Crystal record: K2Mg3PbP4 (C222)

This crystal was derived from K2Mg3SiP4 (C222; itself a constructed crystal) by replacing Si by Pb.

We optimised the atoms and lattice with plane-wave r2SCAN in VASP, keeping the symmetry. We then ran the hybrid HSE06 (VASP) on the result. For comparison we relaxed it with PBEsol (VASP).

Computing times, on virtual CPUs of a shared Intel Xeon server
Method | k-points | One run
r2SCAN (VASP) | 5×5×4 | not given
PBEsol (VASP) | 5×5×4 | not given
SCAN (VASP) | 5×5×4 | not given
TASK (GPAW) | 5×5×4 | 3.7 min on 4 CPUs
Hartree-Fock (VASP) | 3×3×3 | not given
HSE06 (VASP) | 3×3×3 | not given
One run is the wall time to compute the 10-atom cell from scratch, at fixed geometry with those k-points, plus any analysis of its bands, orbitals and charges, which differs between methods.

Spin-orbit coupling is left out of the properties listed below, though the crystal holds Pb. The formation energy's elemental references include orthorhombic P.

The crystal is orthorhombic, C222 (No. 21), with a = 6.105 Å, b = 14.126 Å, c = 6.109 Å. Its sites are Mg 2a (0, 0, 0), 2b (0, 1/2, 0), 2c (0, 1/2, 1/2); Pb 2d (0, 0, 1/2); P 8l (0.248, 0.6046, 0.248); K 4k (1/4, 1/4, 0.265).

Property | Method and value
Band gap (eV) | r2SCAN gives 0.62, HSE06 gives 1.03, PBEsol gives 0.29
Formation energy (eV/atom) | r2SCAN gives −0.539, PBEsol gives −0.396
Volume per atom (Å³) | r2SCAN gives 26.34, PBEsol gives 25.65
Bulk modulus (GPa) | PBEsol gives 24
Shear modulus (GPa) | PBEsol gives 10
Debye temperature from elasticity (K) | PBEsol gives 198

In r2SCAN the gap is indirect; the valence edge is mainly P p; the conduction edge is mainly P p and Pb s. Hartree-Fock typically makes a semiconductor's gap 5.9 eV too wide. Hartree-Fock in the program VASP disagrees on the band gap, giving 6.09 eV.

At 0 K, r2SCAN finds a vibration that is very soft or unstable, though PBEsol finds no imaginary vibration at the zone centre.